Relaxed structures from a DFT study of a vacancy of N next to interstitial H in AlN (P63mc)

They can include metastable forms, forms that only their symmetry keeps from distorting, and reference structures, such as a clean host or a free molecule. Many lattices were held, and may come from another functional. Learned potentials proposed many of the starting structures, and made any amorphous part.

A supercell with the defect (80 Al, 1 H and 79 N atoms, charge +1, net moment 1 μB), relaxed in HSE06:
160
Lattice="-12.4285 0 0 6.2142 -5.3817 9.9579 -1.5536 13.4542 0" pbc="T T T"
Al -9.328 1.799 0.005
Al -6.209 1.801 0.006
Al -10.859 4.511 0.003
Al -7.769 4.485 0.002
Al -4.679 4.517 0.007
Al -1.555 4.507 0.013
Al -12.426 7.18 0.001
Al -9.318 7.189 0.005
Al -6.22 7.182 0.001
Al -3.109 7.181 0.002
Al -1.542 9.842 0
Al -10.873 9.876 0.004
Al -7.769 9.878 0.004
Al -12.434 12.563 0.007
Al -9.321 12.564 0.006
Al -6.206 12.567 0.008
Al -12.4 1.911 0.087
Al -3.142 1.917 0.095
N -1.553 -0.866 1.847
N -10.878 -0.889 1.903
N -7.768 -0.891 1.905
N -4.658 -0.887 1.904
N -9.323 1.795 1.901
N -6.214 1.796 1.901
N 0.014 1.814 1.946
N -10.877 4.488 1.9
N -7.767 4.482 1.899
N -4.662 4.496 1.905
N -1.556 4.493 1.911
N -9.32 7.181 1.911
N -6.212 7.184 1.9
N -3.109 7.185 1.904
N -0.004 7.184 1.9
N -10.874 9.873 1.909
N -7.768 9.874 1.909
N -4.657 9.879 1.897
N -1.556 9.878 1.899
N -3.128 1.82 1.955
Al -10.862 0.898 2.511
Al -7.768 0.903 2.493
Al -4.677 0.899 2.515
Al -1.557 0.92 2.49
Al -9.322 3.591 2.491
Al -6.213 3.591 2.494
Al -3.112 3.622 2.527
Al -0.001 3.616 2.521
Al -10.882 6.283 2.48
Al -7.759 6.277 2.477
Al -4.662 6.29 2.495
Al -1.556 6.292 2.495
Al -9.32 8.975 2.492
Al -6.212 8.976 2.488
Al -3.108 8.976 2.494
Al -0.002 8.976 2.489
Al -10.874 11.667 2.491
Al -7.768 11.668 2.491
Al -4.665 11.67 2.489
Al -1.549 11.669 2.49
N -9.323 -1.789 4.393
N -6.212 -1.789 4.393
N -3.101 -1.788 4.386
N -0.007 -1.787 4.386
N -7.768 0.901 4.391
N -4.663 0.898 4.405
N -1.556 0.896 4.386
N 1.554 0.898 4.402
N -9.323 3.587 4.389
N -6.208 3.585 4.392
N -3.107 3.599 4.412
N -0.007 3.592 4.407
N -7.752 6.267 4.373
N -4.659 6.284 4.395
N -1.556 6.285 4.396
N 1.538 6.269 4.375
N -9.321 8.964 4.414
N -6.21 8.974 4.391
N -3.107 8.976 4.396
N -0.003 8.975 4.392
Al -9.321 7.133 4.916
Al -7.768 -0.89 4.979
Al -4.657 -0.894 4.984
Al -1.555 -0.891 4.99
Al 1.55 -0.894 4.984
Al -9.32 1.795 4.985
Al -6.215 1.795 4.988
Al -3.108 1.799 4.986
Al -0.004 1.794 4.984
Al -7.763 4.475 4.972
Al -4.664 4.492 4.991
Al -1.555 4.495 4.996
Al 1.552 4.478 4.98
Al -6.212 7.177 4.975
Al -3.108 7.18 4.985
Al -0.003 7.178 4.976
Al -7.755 9.876 4.959
Al -4.658 9.871 4.983
Al -1.556 9.871 4.984
Al 1.542 9.875 4.961
N -9.321 7.101 6.805
N -6.224 -3.594 6.885
N -3.115 -3.589 6.889
N 0.009 -3.588 6.89
N 3.122 -3.596 6.89
N -7.768 -0.897 6.88
N -4.661 -0.902 6.883
N -1.554 -0.899 6.887
N 1.554 -0.902 6.881
N -6.212 1.79 6.886
N -3.106 1.797 6.885
N -0.005 1.789 6.882
N 3.107 1.789 6.883
N -7.763 4.467 6.873
N -4.662 4.49 6.889
N -1.554 4.492 6.892
N 1.55 4.469 6.878
N -6.218 7.179 6.88
N -3.107 7.18 6.885
N 0.004 7.181 6.882
Al -9.317 8.892 7.225
Al -7.757 6.253 7.44
Al 1.543 6.256 7.441
Al -6.219 -1.786 7.465
Al -3.108 -1.793 7.474
Al 0.001 -1.792 7.475
Al 3.111 -1.786 7.467
Al -7.768 0.9 7.473
Al -4.658 0.899 7.47
Al -1.557 0.897 7.476
Al 1.551 0.898 7.467
Al -6.209 3.582 7.471
Al -3.108 3.592 7.474
Al -0.006 3.582 7.469
Al 3.108 3.581 7.465
Al -4.66 6.283 7.472
Al -1.554 6.285 7.474
Al -6.222 8.968 7.476
Al -3.107 8.972 7.47
Al 0.009 8.969 7.477
H 3.152 8.488 8.964
N -7.75 6.255 9.349
N 1.54 6.263 9.349
N -4.724 -4.467 9.384
N -1.554 -4.478 9.372
N 1.615 -4.464 9.385
N -3.111 -1.793 9.373
N 0.002 -1.791 9.374
N -6.208 -1.75 9.362
N 3.095 -1.745 9.364
N -4.654 0.911 9.372
N -1.557 0.899 9.377
N 1.548 0.913 9.368
N 4.66 0.909 9.373
N -6.205 3.589 9.371
N -3.106 3.6 9.376
N -0.009 3.591 9.37
N 3.107 3.592 9.368
N -4.665 6.295 9.375
N -1.547 6.297 9.376
Al 3.112 7.021 9.938
Al 1.544 4.463 9.956
